Relaxed structures from a DFT study of O on N's site next to a vacancy of B in BN (F-43m)

They can include metastable forms and reference structures, such as a clean host or a free molecule. Learned potentials proposed many of the starting structures, and made any amorphous part.

A periodic cell (B127N127O, net moment 2 μB), relaxed in r2SCAN:
255
Lattice="-7.2192 7.2192 7.2192 7.2192 -7.2192 7.2192 7.2192 7.2192 -7.2192" pbc="T T T"
B 7.218 5.414 -5.413
B 5.414 7.22 -5.413
N 8.119 4.512 -4.511
N 6.315 6.317 -4.511
N 4.512 8.123 -4.511
B 3.607 3.612 -3.608
B 7.215 3.611 -3.608
B 5.411 5.416 -3.608
B 9.021 5.413 -3.61
B 3.608 7.221 -3.608
N 4.508 2.71 -2.704
N 8.118 2.712 -2.701
N 2.705 4.513 -2.705
N 6.313 4.514 -2.704
N 9.924 4.51 -2.708
N 4.51 6.318 -2.705
N 8.119 6.316 -2.705
N 2.706 8.123 -2.707
B 3.608 1.807 -1.802
B 7.217 1.805 -1.806
B 1.804 3.61 -1.804
B 5.412 3.611 -1.802
B 9.023 3.609 -1.805
B 3.605 5.418 -1.801
B 7.216 5.414 -1.802
B 1.801 7.222 -1.801
B 5.412 7.219 -1.804
B 3.609 9.027 -1.806
N 0.902 0.904 -0.901
N 4.511 0.903 -0.901
N 2.706 2.711 -0.897
N 6.315 2.708 -0.9
N 9.925 2.702 -0.906
N 4.508 4.514 -0.897
N 8.12 4.512 -0.901
N 2.704 6.319 -0.9
N 6.311 6.317 -0.897
N 4.516 8.124 -0.907
N 2.708 9.939 -0.914
N 0.902 11.733 -0.903
B 0.001 0.001 0.003
B 3.609 0 0.001
B 10.828 -0.001 0.002
B 1.804 1.807 0.002
B 5.413 1.804 0
B 9.024 1.803 -0.002
B 3.609 3.614 0.005
B 7.218 3.609 0
B 10.828 3.607 -0.002
B 1.803 5.435 0.013
B 5.409 5.414 0.005
B 0.003 7.224 0.004
B 3.588 7.22 0.013
B 7.216 7.218 0.002
B 1.799 9.02 0.004
B 5.412 9.025 0
B 0 10.828 0.001
N 0.821 6.257 0.823
N 2.765 8.202 0.823
N 0.902 -0.902 0.904
N 8.121 -0.903 0.903
N 11.73 -0.902 0.904
N -0.902 0.904 0.904
N 2.706 0.903 0.903
N 6.317 0.901 0.901
N 9.926 0.902 0.903
N 0.903 2.711 0.905
N 4.511 2.708 0.904
N 8.121 2.706 0.901
N 11.73 2.706 0.902
N 2.706 4.526 0.92
N 6.315 4.512 0.904
N 9.926 4.511 0.901
N 4.497 6.317 0.92
N 8.12 6.316 0.903
N 6.312 8.119 0.905
N 0.899 9.929 0.901
N -0.904 11.733 0.904
B 7.218 -1.805 1.806
B 10.826 -1.803 1.807
B 1.804 -0.001 1.806
B 5.414 -0.001 1.804
B 9.023 0 1.806
B 0.001 1.807 1.806
B 3.609 1.803 1.806
B 7.22 1.802 1.805
B 10.828 1.805 1.806
B -1.806 3.61 1.805
B 1.807 3.613 1.808
B 5.42 3.603 1.807
B 9.024 3.609 1.804
B 0.011 5.435 1.805
B 3.624 5.399 1.817
B 7.219 5.414 1.806
B -1.803 7.222 1.803
B 5.41 7.216 1.808
B 0.003 9.02 1.801
B 3.588 9.012 1.805
B 1.801 10.826 1.803
N 8.119 -2.708 2.708
N 11.727 -2.704 2.709
N 2.705 -0.903 2.707
N 6.315 -0.903 2.707
N 9.924 -0.902 2.708
N 0.902 0.903 2.708
N 4.511 0.901 2.707
N 8.121 0.902 2.707
N -0.899 2.711 2.708
N 2.708 2.706 2.709
N 6.319 2.704 2.707
N 9.926 2.708 2.707
N -2.707 4.513 2.707
N 0.919 4.526 2.708
N 4.522 4.501 2.711
N 8.121 4.512 2.707
N -0.901 6.319 2.705
N 6.317 6.315 2.709
N -2.708 8.123 2.708
N 4.497 8.104 2.708
N -0.916 9.939 2.71
N 2.704 9.924 2.705
O 2.794 6.229 2.795
N 0.821 8.202 2.767
B 5.411 -1.806 3.608
B 9.021 -1.804 3.612
B -0.001 0 3.61
B 3.607 -0.001 3.609
B 7.218 -0.001 3.61
B -1.804 1.807 3.61
B 1.804 1.803 3.611
B 5.415 1.802 3.61
B 9.024 1.805 3.61
B -3.609 3.612 3.608
B 0.004 3.614 3.611
B 3.613 3.6 3.615
B 7.221 3.607 3.61
B -1.803 5.418 3.607
B 1.815 5.399 3.626
B 5.423 5.409 3.615
B -3.609 7.221 3.61
B 0.011 7.22 3.59
B 3.624 7.207 3.626
B -1.807 9.027 3.611
B 1.803 9.012 3.59
B 5.409 9.019 3.611
B 3.605 10.826 3.607
N 8.12 -4.513 4.512
N 6.313 -2.71 4.51
N 4.508 -0.904 4.509
N 8.119 -0.903 4.513
N -0.902 0.903 4.512
N 2.705 0.901 4.513
N 6.315 0.902 4.511
N -2.705 2.71 4.51
N 0.903 2.708 4.513
N 4.513 2.703 4.515
N 8.121 2.708 4.511
N -0.899 4.514 4.51
N 2.71 4.501 4.524
N 6.319 4.51 4.515
N -2.707 6.318 4.511
N 0.919 6.317 4.499
N 4.522 6.313 4.524
N -4.513 8.123 4.514
N -0.909 8.124 4.518
N 2.706 8.104 4.498
N 6.315 8.12 4.513
N 4.508 9.922 4.51
B 7.218 -5.414 5.415
B 5.412 -3.612 5.414
B 3.607 -1.806 5.413
B 7.215 -1.806 5.413
B 1.803 -0.001 5.416
B 5.409 0 5.411
B -0.001 1.804 5.415
B 3.609 1.802 5.417
B 7.219 1.804 5.416
B -1.804 3.611 5.413
B 1.805 3.603 5.422
B 5.416 3.607 5.418
B 9.023 3.613 5.411
B -3.609 5.416 5.413
B 0.004 5.414 5.41
B 3.613 5.409 5.424
B 7.221 5.414 5.417
B -5.414 7.22 5.416
B -1.806 7.219 5.414
B 1.807 7.216 5.411
B 5.42 7.218 5.422
B 3.609 9.019 5.41
N 6.315 -4.514 6.316
N 4.508 -2.71 6.315
N 8.118 -2.713 6.312
N 2.705 -0.903 6.317
N 6.303 -0.905 6.305
N 0.9 0.901 6.318
N 4.509 0.902 6.317
N 8.118 0.904 6.314
N -0.902 2.708 6.316
N 2.706 2.704 6.321
N 6.316 2.707 6.317
N -2.705 4.514 6.315
N 0.903 4.512 6.317
N 4.513 4.51 6.321
N -4.512 6.317 6.317
N -0.899 6.317 6.313
N 2.708 6.315 6.318
N 6.319 6.317 6.321
N 0.903 8.119 6.314
N 4.511 8.12 6.317
B 5.413 -5.414 7.22
B 7.217 -3.608 7.219
B 1.804 -1.805 7.22
B 5.412 -1.806 7.217
B 3.609 -0.001 7.22
B 1.803 1.802 7.222
B 5.414 1.804 7.221
B -3.61 3.611 7.217
B -0.001 3.609 7.22
B 3.609 3.607 7.223
B -5.415 5.414 7.22
B -1.804 5.414 7.218
B 1.804 5.414 7.221
B 5.415 5.414 7.223
B 0.001 7.218 7.217
N 6.31 -2.713 8.12
N 4.511 -0.903 8.121
N 2.706 0.901 8.123
N 6.313 0.904 8.12
N -2.703 2.712 8.12
N 0.9 2.706 8.123
N 4.509 2.708 8.123
N -4.513 4.512 8.121
N -0.902 4.512 8.122
N 2.705 4.512 8.123
N -2.707 6.316 8.121
B 3.61 -1.804 9.023
B 1.804 0 9.025
B -0.003 1.803 9.025
B 3.609 1.805 9.025
B -1.807 3.609 9.025
B 1.803 3.609 9.026
B 5.409 3.613 9.025
B -3.611 5.413 9.023
N 2.707 -0.902 9.926
N 0.901 0.902 9.927
N -0.908 2.702 9.927
N 2.705 2.708 9.928
N -2.71 4.51 9.926
B 1.805 -1.803 10.828
B 0 0 10.83
B 1.804 1.805 10.83
B -0.003 3.607 10.829
N 2.707 -2.704 11.728
N 0.902 -0.902 11.732

A periodic cell (B127N127O, charge -1, net moment 1 μB), relaxed in r2SCAN:
255
Lattice="-7.2192 7.2192 7.2192 7.2192 -7.2192 7.2192 7.2192 7.2192 -7.2192" pbc="T T T"
B 5.416 7.215 -5.414
N 6.318 6.311 -4.514
N 4.513 8.12 -4.512
B 3.606 3.611 -3.604
B 5.412 5.41 -3.607
B 9.022 5.404 -3.616
B 3.608 7.22 -3.608
B 7.218 7.215 -3.612
N 4.497 2.711 -2.693
N 8.119 2.703 -2.704
N 2.701 4.517 -2.702
N 6.312 4.518 -2.699
N 9.921 4.506 -2.714
N 4.509 6.319 -2.705
N 8.118 6.31 -2.713
N 2.707 8.125 -2.707
N 6.317 8.12 -2.709
B 3.605 1.807 -1.801
B 1.799 3.615 -1.799
B 5.408 3.611 -1.802
B 9.017 3.6 -1.811
B 3.603 5.42 -1.799
B 7.216 5.411 -1.805
B 1.798 7.229 -1.794
B 5.412 7.22 -1.804
B 3.615 9.028 -1.811
N 0.901 0.903 -0.902
N 4.51 0.905 -0.901
N 8.122 0.901 -0.9
N 11.738 0.9 -0.896
N 2.701 2.71 -0.897
N 6.313 2.709 -0.9
N 9.925 2.704 -0.902
N 0.897 4.517 -0.899
N 4.506 4.517 -0.897
N 8.117 4.51 -0.903
N 2.7 6.325 -0.896
N 6.314 6.319 -0.901
N 0.9 8.143 -0.89
N 4.511 8.125 -0.903
N 2.719 9.932 -0.915
B 0 -0.001 0
B 3.612 0.004 -0.002
B 1.801 1.808 0.003
B 5.412 1.807 0
B 9.022 1.802 -0.003
B 3.603 3.615 0.005
B 7.215 3.609 -0.002
B 10.824 3.607 -0.004
B 1.79 5.431 0.014
B 5.408 5.419 0.003
B 9.02 5.411 -0.004
B 3.598 7.229 0.006
B -0.033 7.256 0.04
B 1.814 9.033 -0.01
O 0.993 10.02 0.811
N 4.515 -0.899 0.902
N 8.122 -0.903 0.904
N -0.901 0.901 0.904
N 2.706 0.903 0.903
N 6.316 0.904 0.903
N 9.928 0.9 0.903
N 0.9 2.709 0.904
N 4.509 2.709 0.905
N 8.119 2.706 0.902
N 11.731 2.706 0.902
N 2.703 4.517 0.907
N 6.314 4.514 0.903
N 9.919 4.506 0.9
N 0.892 6.329 0.912
N 4.507 6.323 0.905
N 8.119 6.317 0.901
N 2.694 8.143 0.904
N -0.886 11.714 0.902
B 3.615 -1.801 1.801
B 7.219 -1.803 1.806
B 10.828 -1.808 1.807
B 1.804 -0.001 1.804
B 5.415 0.002 1.805
B 9.024 0 1.805
B -0.001 1.806 1.805
B 3.608 1.807 1.807
B 7.218 1.805 1.805
B 10.83 1.805 1.803
B 1.802 3.616 1.809
B 5.413 3.61 1.807
B 9.022 3.609 1.801
B -0.003 5.432 1.808
B 3.604 5.419 1.813
B 7.217 5.416 1.804
B 5.409 7.222 1.806
B 1.763 7.256 1.837
B 3.601 9.027 1.803
B -1.794 10.799 1.804
B 1.819 10.834 1.794
B 0.002 12.624 1.802
N 8.12 -2.705 2.71
N 11.723 -2.702 2.711
N 2.705 -0.905 2.703
N 6.316 -0.901 2.708
N 9.925 -0.901 2.709
N 0.9 0.901 2.705
N 4.511 0.903 2.708
N 8.121 0.904 2.707
N -0.902 2.708 2.706
N 2.707 2.707 2.709
N 6.317 2.707 2.707
N 9.927 2.708 2.705
N 0.903 4.513 2.71
N 4.515 4.509 2.709
N 8.121 4.513 2.705
N -0.899 6.323 2.703
N 2.72 6.307 2.714
N 6.315 6.318 2.707
N 4.509 8.123 2.706
N 2.698 9.925 2.691
N 0.902 11.714 2.69
N 0.967 8.069 2.793
N -0.986 9.991 2.791
B 7.216 -3.609 3.61
B 5.411 -1.806 3.609
B 9.021 -1.8 3.615
B 3.606 -0.002 3.608
B 7.217 0.003 3.614
B -1.802 1.806 3.607
B 1.803 1.804 3.608
B 5.416 1.804 3.614
B 9.025 1.807 3.609
B -3.605 3.614 3.603
B 0.002 3.615 3.608
B 3.612 3.609 3.614
B 7.22 3.61 3.609
B -1.795 5.428 3.599
B 1.807 5.418 3.616
B 5.415 5.413 3.612
B 0.025 7.247 3.587
B 3.606 7.216 3.615
B -1.797 9.017 3.601
B 1.78 8.992 3.595
B 5.409 9.023 3.608
B 0 10.799 3.598
B 3.601 10.823 3.602
N 8.119 -4.51 4.514
N 6.314 -2.71 4.508
N 4.506 -0.907 4.505
N 8.119 -0.896 4.517
N 2.7 0.9 4.505
N 6.317 0.904 4.514
N -2.703 2.709 4.507
N 0.902 2.706 4.512
N 4.515 2.705 4.515
N 8.125 2.71 4.508
N -0.9 4.514 4.511
N 2.712 4.506 4.518
N 6.32 4.511 4.512
N -2.705 6.321 4.509
N 0.908 6.3 4.533
N 4.518 6.312 4.517
N -0.903 8.123 4.516
N 2.728 8.118 4.534
N 4.508 9.924 4.508
B 7.216 -5.412 5.415
B 5.409 -3.611 5.411
B 3.604 -1.81 5.41
B 7.21 -1.801 5.419
B 1.802 -0.005 5.41
B 5.408 -0.003 5.418
B 0.001 1.805 5.413
B 3.607 1.797 5.413
B 7.221 1.808 5.422
B -1.799 3.614 5.409
B 1.808 3.607 5.418
B 5.422 3.604 5.422
B 9.03 3.615 5.404
B -3.604 5.42 5.408
B 0.008 5.414 5.415
B 3.614 5.409 5.419
B 7.222 5.419 5.408
B -1.798 7.224 5.408
B 1.81 7.214 5.414
B 5.415 7.217 5.417
B -0.003 9.022 5.408
B 3.61 9.016 5.417
N 6.314 -4.512 6.316
N 4.505 -2.713 6.311
N 2.699 -0.908 6.31
N 6.31 -0.913 6.303
N 0.901 0.9 6.315
N 4.49 0.899 6.295
N -0.901 2.708 6.315
N 2.706 2.704 6.318
N 6.332 2.706 6.325
N -2.702 4.516 6.312
N 0.904 4.506 6.323
N 4.518 4.506 6.322
N 8.126 4.523 6.304
N -4.509 6.321 6.313
N -0.901 6.317 6.318
N 2.713 6.311 6.325
N 6.32 6.314 6.318
B 5.415 -5.415 7.22
B 7.214 -3.603 7.222
B 5.408 -1.801 7.216
B -0.001 0 7.219
B 3.609 -0.006 7.214
B -1.805 1.807 7.218
B 1.807 1.802 7.22
B 5.429 1.772 7.244
B -3.6 3.615 7.213
B 0.003 3.609 7.22
B 3.615 3.6 7.226
B 7.229 3.615 7.204
B -5.409 5.421 7.213
B -1.8 5.419 7.216
B 1.808 5.411 7.222
B 5.42 5.404 7.221
B 0.001 7.22 7.217
B 3.614 7.214 7.221
N 6.313 -2.706 8.12
N 4.491 -0.919 8.115
N 6.231 0.85 8.056
N -0.903 0.904 8.121
N 2.705 0.901 8.121
N -2.704 2.71 8.118
N 0.902 2.706 8.123
N 4.508 2.703 8.123
N -4.5 4.523 8.117
N -0.901 4.513 8.122
N 2.707 4.51 8.125
N -6.316 6.316 8.12
N 4.517 6.31 8.124
B 5.415 -3.604 9.021
B 3.608 -1.805 9.015
B 1.806 0.001 9.022
B 5.436 0.028 8.998
B 0 1.805 9.024
B 3.616 1.802 9.026
B -1.805 3.61 9.022
B 1.806 3.609 9.027
N 4.513 -2.706 9.923
N 2.705 -0.902 9.924
N 0.901 0.904 9.926
N 4.507 0.904 9.927
N -0.903 2.707 9.925
N 2.704 2.709 9.93
N -2.708 4.511 9.923
B 1.807 -1.801 10.824
B -0.001 0.002 10.827
B 3.615 0.005 10.822
B 1.804 1.807 10.83
N 2.711 -2.703 11.725
N 0.902 -0.899 11.728
N -0.904 0.903 11.731
N 2.705 0.905 11.732
B 1.806 0.004 12.631

A periodic cell (B127N127O, charge -2), relaxed in r2SCAN:
255
Lattice="-7.2192 7.2192 7.2192 7.2192 -7.2192 7.2192 7.2192 7.2192 -7.2192" pbc="T T T"
B 5.417 7.213 -5.412
N 6.317 6.315 -4.513
N 4.512 8.122 -4.512
B 3.611 3.616 -3.601
B 5.407 5.41 -3.602
B 9.014 5.401 -3.621
B 3.605 7.222 -3.605
B 7.216 7.213 -3.613
N 4.488 2.717 -2.684
N 6.308 4.536 -2.685
N 9.917 4.504 -2.717
N 4.504 6.327 -2.7
N 8.116 6.312 -2.714
N 2.705 8.128 -2.706
B 3.609 1.818 -1.805
B 1.799 3.618 -1.798
B 5.405 3.616 -1.807
B 9.007 3.594 -1.82
B 3.6 5.423 -1.796
B 7.206 5.413 -1.805
B 1.795 7.231 -1.791
B 5.409 7.222 -1.801
B 3.613 9.03 -1.809
N 4.513 0.908 -0.903
N 11.739 0.899 -0.895
N 2.698 2.712 -0.894
N 6.312 2.71 -0.9
N 9.922 2.701 -0.905
N 4.502 4.522 -0.892
N 8.115 4.509 -0.905
N 2.698 6.327 -0.894
N 6.312 6.325 -0.895
N 0.9 8.141 -0.891
N 4.51 8.128 -0.901
N 2.719 9.934 -0.915
B 0.002 0 -0.001
B 3.615 0.008 -0.006
B 1.802 1.811 0.002
B 5.414 1.809 -0.005
B 9.021 1.8 -0.006
B 12.634 1.803 0
B 3.602 3.618 0.005
B 7.213 3.608 -0.006
B 10.821 3.605 -0.008
B 1.788 5.43 0.016
B 5.406 5.421 0.004
B 9.018 5.408 -0.008
B -0.042 7.25 0.042
B 3.595 7.231 0.009
B 7.216 7.221 0
B 1.809 9.033 -0.004
B 0.007 10.834 -0.004
O 0.997 10.022 0.807
N 0.906 -0.899 0.898
N 4.516 -0.897 0.9
N 8.123 -0.903 0.905
N 11.737 -0.907 0.907
N -0.901 0.902 0.903
N 2.708 0.905 0.902
N 6.317 0.904 0.903
N 9.928 0.9 0.904
N 0.899 2.708 0.905
N 4.51 2.71 0.905
N 8.118 2.705 0.902
N 11.729 2.705 0.9
N 2.703 4.515 0.909
N 6.313 4.514 0.904
N 9.917 4.504 0.898
N 0.894 6.319 0.91
N 4.507 6.324 0.907
N 8.119 6.316 0.9
N 2.695 8.141 0.904
N -0.884 11.72 0.904
B 3.613 -1.8 1.799
B 7.221 -1.803 1.806
B 10.829 -1.807 1.817
B 1.805 0 1.802
B 5.416 0.003 1.804
B 9.023 0.001 1.807
B -0.001 1.806 1.805
B 3.61 1.807 1.806
B 7.219 1.805 1.804
B 10.829 1.804 1.803
B 1.802 3.616 1.81
B 5.415 3.61 1.807
B 9.022 3.608 1.799
B -0.003 5.433 1.807
B 3.607 5.415 1.817
B 7.217 5.416 1.803
B 1.762 7.25 1.846
B 5.407 7.223 1.807
B -1.769 7.256 1.771
B 3.596 9.027 1.803
B -1.775 10.788 1.846
B 1.809 10.834 1.797
B 0.001 12.621 1.803
N 8.12 -2.705 2.71
N 11.708 -2.684 2.715
N 2.705 -0.904 2.701
N 6.316 -0.901 2.707
N 9.919 -0.894 2.711
N 0.901 0.902 2.705
N 4.512 0.903 2.707
N 8.12 0.905 2.708
N -0.902 2.707 2.706
N 2.708 2.706 2.71
N 6.319 2.707 2.708
N 9.927 2.708 2.705
N 0.904 4.51 2.711
N 4.519 4.505 2.711
N 8.121 4.514 2.705
N -0.897 6.319 2.701
N 2.73 6.295 2.715
N 6.316 6.318 2.708
N 4.509 8.123 2.707
N 2.695 9.925 2.688
N 0.9 11.72 2.688
N 0.977 8.051 2.778
N -0.974 10.002 2.778
B 7.216 -3.61 3.609
B 5.409 -1.808 3.607
B 9.02 -1.798 3.617
B 3.605 -0.004 3.607
B 7.217 0.003 3.616
B -1.803 1.806 3.607
B 1.804 1.803 3.609
B 5.417 1.803 3.616
B 9.024 1.808 3.61
B 0.004 3.615 3.609
B 3.615 3.606 3.617
B 7.222 3.611 3.61
B -1.791 5.432 3.595
B 1.811 5.417 3.618
B 5.416 5.411 3.614
B -3.593 7.234 3.595
B 3.604 7.212 3.617
B 0.033 7.256 3.573
B 1.762 8.983 3.579
B 5.407 9.022 3.607
B -1.769 9.058 3.573
B -0.042 10.788 3.579
B 3.595 10.82 3.599
N 8.119 -4.51 4.513
N 6.312 -2.714 4.504
N 9.915 -2.697 4.521
N 4.504 -0.909 4.502
N 8.116 -0.896 4.517
N -0.903 0.903 4.511
N 2.699 0.899 4.504
N 6.317 0.903 4.515
N -2.703 2.71 4.507
N 0.904 2.705 4.513
N 4.518 2.703 4.517
N 8.125 2.712 4.509
N -0.898 4.513 4.51
N 2.716 4.502 4.521
N 6.322 4.511 4.514
N -2.701 6.324 4.505
N 0.912 6.294 4.535
N 4.521 6.31 4.519
N -0.897 8.128 4.51
N 2.73 8.114 4.534
N 0.894 9.919 4.51
N 4.507 9.922 4.506
B 7.217 -5.412 5.413
B 5.406 -3.613 5.408
B 3.6 -1.813 5.406
B 7.206 -1.804 5.417
B 1.8 -0.007 5.408
B 5.407 -0.007 5.42
B 0.002 1.804 5.413
B 3.61 1.793 5.417
B 7.221 1.807 5.427
B -1.798 3.616 5.408
B 1.812 3.605 5.421
B 5.425 3.601 5.429
B 9.03 3.617 5.406
B -3.6 5.425 5.404
B 0.012 5.415 5.414
B 3.617 5.406 5.423
B 7.224 5.419 5.41
B -5.409 7.227 5.408
B -1.791 7.234 5.397
B 1.811 7.211 5.412
B 5.416 7.215 5.418
B -0.003 9.022 5.397
B 3.607 9.012 5.414
N 8.121 -6.314 6.315
N 6.313 -4.513 6.315
N 4.502 -2.717 6.307
N 8.115 -2.705 6.32
N 2.696 -0.911 6.307
N 6.308 -0.924 6.294
N 0.9 0.9 6.315
N 4.489 0.895 6.294
N -0.901 2.708 6.315
N 2.709 2.701 6.32
N 6.335 2.706 6.328
N -2.701 4.519 6.311
N 0.906 4.504 6.325
N 4.521 4.504 6.325
N 8.128 4.525 6.304
N -4.507 6.324 6.311
N -0.898 6.319 6.316
N 2.716 6.308 6.327
N 6.322 6.316 6.318
N 0.904 8.118 6.319
B 7.213 -3.603 7.221
B 5.405 -1.802 7.213
B 3.611 -0.008 7.213
B -1.806 1.808 7.219
B 1.81 1.8 7.221
B -3.602 3.617 7.212
B 0.005 3.608 7.221
B 3.625 3.594 7.235
B -5.408 5.423 7.212
B -1.798 5.421 7.213
B 1.812 5.408 7.225
B 5.425 5.401 7.229
B 0.004 7.22 7.214
B 3.615 7.212 7.223
B 5.444 1.764 7.261
N 6.245 0.832 8.046
N 6.312 -2.709 8.119
N 4.488 -0.925 8.112
N -0.904 0.905 8.123
N 2.704 0.899 8.119
N -2.705 2.712 8.117
N 0.902 2.705 8.124
N 4.513 2.7 8.129
N -4.5 4.525 8.115
N -0.901 4.514 8.121
N 2.709 4.509 8.128
B 5.414 -3.604 9.02
B 3.609 -1.804 9.011
B 1.809 0.001 9.02
B 0 1.805 9.024
B 3.627 1.803 9.026
B -1.806 3.611 9.021
B 1.81 3.608 9.029
N 4.513 -2.706 9.922
N 2.707 -0.9 9.922
N 0.901 0.904 9.925
N 4.513 0.909 9.92
N -0.904 2.707 9.924
N 2.704 2.71 9.93
N -2.709 4.511 9.921
B 3.615 -3.603 10.821
B 1.81 -1.798 10.821
B 0 0.003 10.826
B 1.809 1.809 10.828
N 2.713 -2.701 11.724
N 0.904 -0.897 11.726
N -0.903 0.902 11.73
N 2.707 0.908 11.73
